Relaxed structures from a DFT study of interstitial O at the (101) twin boundary in C54 TiSi2

They can include metastable forms and reference structures, such as a clean host or a free molecule. Learned potentials proposed many of the starting structures, and made any amorphous part.

A bicrystal and its third vector (OSi112Ti56), relaxed in r2SCAN:
169
Lattice="8.228 4.885 0 -8.228 4.885 0 0 0 29.0622" pbc="T T T"
Si 2.456 2.667 0
Ti -3.07 2.871 0
Si -0.411 2.873 0
Si -6.572 5.106 0
Si 1.657 5.11 0
Si -3.703 5.315 0
Ti -1.044 5.314 0
Si 4.524 5.315 0
Ti 7.183 5.313 0
Si 2.457 7.551 0
Ti -3.068 7.756 0
Si -0.409 7.757 0
Ti 1.037 1.699 1.982
Ti -5.152 4.141 1.984
Si 0.289 4.139 2.041
Ti 3.076 4.142 1.983
Si -4.404 6.581 2.041
Ti 1.039 6.584 1.984
Si 3.825 6.581 2.042
Si 0.289 9.024 2.042
Si -1.757 1.707 2.069
Si -2.356 4.149 2.07
Si 5.872 4.15 2.07
Si -1.757 6.592 2.071
Si -0.308 0.542 4.137
Si -3.806 2.984 4.137
Ti -1.03 2.981 4.133
Si 1.758 2.954 4.102
Si 4.421 2.984 4.137
Si -5.873 5.397 4.102
Ti -3.084 5.424 4.134
Si -0.307 5.426 4.137
Si 2.356 5.397 4.103
Ti 5.144 5.424 4.134
Si 1.758 7.839 4.103
Ti -1.03 7.867 4.135
Si -2.364 1.817 6.21
Si 0.309 1.806 6.208
Si -4.427 4.247 6.204
Ti 1.029 4.246 6.185
Si 3.805 4.247 6.206
Si -1.75 4.259 6.21
Si 6.477 4.262 6.212
Ti -5.144 6.688 6.182
Si -2.364 6.704 6.21
Si 0.311 6.69 6.206
Ti 3.085 6.688 6.185
Ti 1.028 9.131 6.183
Ti -1.031 0.644 8.303
Ti -3.087 3.081 8.291
Si -0.311 3.086 8.287
Si 2.365 3.079 8.272
Ti 5.145 3.09 8.292
Si -6.478 5.518 8.275
Si -3.801 5.528 8.273
Ti -1.024 5.529 8.288
Si 1.746 5.516 8.278
Si 4.423 5.527 8.285
Si -0.306 7.973 8.282
Si 2.364 7.957 8.275
Si -2.349 4.362 10.343
Si -4.43 6.799 10.34
Si -1.756 1.926 10.386
Ti 1.028 1.917 10.357
Ti -5.146 4.351 10.351
Si 0.307 4.363 10.37
Ti 3.075 4.355 10.365
Si 5.86 4.374 10.387
Si -1.74 6.819 10.361
Ti 1.037 6.799 10.366
Si 3.81 6.79 10.358
Si 0.307 9.235 10.361
Si -3.83 3.19 12.434
Si 1.748 3.199 12.431
Si 4.384 3.18 12.43
Si -5.872 5.645 12.408
Ti -3.071 5.597 12.391
Si 1.771 8.079 12.446
Si -0.284 0.745 12.453
Ti -1.061 3.193 12.509
Si -0.308 5.646 12.479
Si 2.355 5.632 12.454
Ti 5.155 5.64 12.527
Ti -1.046 8.068 12.476
Si 0.364 2.048 14.531
Ti 2.977 2.01 14.531
Si -2.516 2.307 14.531
Si 3.717 4.44 14.531
Ti -7.108 4.507 14.531
Si -4.435 4.5 14.531
Ti 1.043 4.468 14.531
Si -1.682 4.672 14.531
Si 6.724 4.861 14.531
Si -2.81 6.762 14.531
Si 0.548 6.933 14.531
Ti 3.118 6.916 14.531
O -1.725 8.027 14.531
Ti 5.155 5.64 16.535
Si -0.284 0.745 16.608
Si -3.83 3.19 16.627
Ti -1.061 3.193 16.553
Si 1.747 3.199 16.631
Si 4.384 3.179 16.632
Si -0.309 5.646 16.583
Si 2.356 5.632 16.607
Ti -1.045 8.068 16.586
Si 1.77 8.079 16.616
Si -5.871 5.645 16.654
Ti -3.072 5.597 16.671
Si -1.756 1.925 18.676
Ti 1.028 1.917 18.705
Ti -5.146 4.352 18.711
Si -2.349 4.361 18.719
Si 0.307 4.363 18.692
Ti 3.074 4.355 18.696
Si 5.859 4.373 18.675
Si -4.431 6.799 18.721
Si -1.74 6.818 18.701
Ti 1.037 6.799 18.696
Si 3.809 6.79 18.704
Si 0.307 9.235 18.7
Ti -1.031 0.644 20.759
Ti -3.086 3.08 20.771
Si -0.31 3.085 20.775
Si 2.365 3.079 20.79
Ti 5.145 3.089 20.77
Si -6.479 5.519 20.787
Si -3.8 5.527 20.789
Ti -1.024 5.529 20.774
Si 1.746 5.517 20.784
Si 4.423 5.527 20.777
Si -0.306 7.973 20.78
Si 2.364 7.957 20.787
Si -2.364 1.817 22.851
Si 0.309 1.806 22.854
Si -4.427 4.248 22.858
Ti 1.029 4.247 22.877
Si 3.805 4.248 22.856
Si -1.749 4.259 22.852
Si 6.478 4.262 22.85
Ti -5.144 6.689 22.88
Si -2.364 6.704 22.852
Si 0.311 6.691 22.856
Ti 3.084 6.688 22.877
Ti 1.029 9.132 22.879
Si -0.309 0.541 24.925
Si -3.805 2.983 24.925
Ti -1.03 2.981 24.928
Si 4.421 2.984 24.926
Ti -3.084 5.424 24.928
Si -0.308 5.426 24.925
Ti 5.144 5.424 24.928
Ti -1.03 7.867 24.927
Si 1.758 2.955 24.96
Si -5.873 5.397 24.96
Si 2.356 5.397 24.96
Si 1.757 7.84 24.959
Si -1.757 1.707 26.993
Si -2.357 4.149 26.992
Si 0.289 4.139 27.021
Si 5.871 4.149 26.992
Si -4.404 6.582 27.022
Si -1.756 6.592 26.991
Si 3.824 6.581 27.02
Si 0.29 9.024 27.02
Ti 1.037 1.699 27.08
Ti -5.152 4.141 27.078
Ti 3.076 4.142 27.079
Ti 1.039 6.584 27.078

A bicrystal and its third vector (OSi56Ti28), relaxed in r2SCAN:
85
Lattice="8.228 0 0 0 4.885 0 0.0002 0.0001 29.098" pbc="T T T"
Si 1.659 0.215 0.002
Si 4.526 0.425 0.002
Ti 7.184 0.423 0.001
Si 2.456 2.659 0.001
Ti 5.161 2.865 0.002
Si 7.819 2.866 0.001
Ti 1.038 1.693 1.98
Si 3.827 1.69 2.04
Si 0.29 4.133 2.04
Ti 3.079 4.135 1.98
Si 6.471 1.701 2.069
Si 5.875 4.144 2.069
Si 2.354 0.508 4.098
Ti 5.145 0.533 4.13
Si 7.922 0.536 4.134
Si 1.761 2.951 4.098
Si 4.422 2.978 4.134
Ti 7.2 2.977 4.13
Si 0.311 1.802 6.201
Ti 3.086 1.8 6.18
Si 5.867 1.812 6.202
Ti 1.03 4.242 6.18
Si 3.805 4.244 6.199
Si 6.479 4.254 6.204
Si 1.75 0.634 8.272
Si 4.428 0.636 8.27
Ti 7.205 0.638 8.286
Si 2.364 3.077 8.268
Ti 5.144 3.077 8.279
Si 7.923 3.081 8.278
Si 3.803 1.906 10.338
Si 5.874 4.355 10.343
Ti 1.032 1.916 10.362
Si 6.487 1.919 10.363
Ti 3.081 4.35 10.359
Si 0.31 4.357 10.364
Ti 5.15 0.716 12.41
Si 2.356 0.757 12.426
Si 1.764 3.199 12.442
Si 4.387 3.176 12.416
Si 7.931 0.75 12.461
Ti 7.171 3.184 12.481
Si 6.771 0.016 14.55
Si 5.406 1.946 14.55
Ti 3.016 2.012 14.55
Si 0.494 2.061 14.55
O 6.453 3.225 14.551
Ti 1.125 4.497 14.55
Si 3.779 4.47 14.551
Si 7.931 0.75 16.639
Ti 7.171 3.183 16.619
Ti 5.15 0.716 16.691
Si 2.356 0.757 16.674
Si 1.763 3.199 16.659
Si 4.387 3.176 16.685
Ti 1.032 1.916 18.739
Si 6.487 1.919 18.738
Ti 3.081 4.35 18.742
Si 0.31 4.357 18.737
Si 3.803 1.906 18.763
Si 5.874 4.355 18.758
Si 1.75 0.634 20.829
Si 4.428 0.636 20.831
Ti 7.205 0.638 20.815
Si 2.363 3.077 20.832
Ti 5.144 3.077 20.822
Si 7.923 3.081 20.823
Si 0.311 1.802 22.9
Ti 3.086 1.8 22.92
Si 5.867 1.812 22.899
Ti 1.03 4.243 22.921
Si 3.805 4.244 22.902
Si 6.479 4.255 22.897
Si 2.355 0.508 25.003
Ti 5.145 0.533 24.971
Si 7.922 0.536 24.967
Si 1.761 2.951 25.003
Si 4.422 2.978 24.967
Ti 7.2 2.977 24.971
Si 6.471 1.701 27.032
Si 5.875 4.144 27.032
Ti 1.038 1.693 27.121
Si 3.827 1.69 27.061
Si 0.291 4.133 27.061
Ti 3.079 4.136 27.121
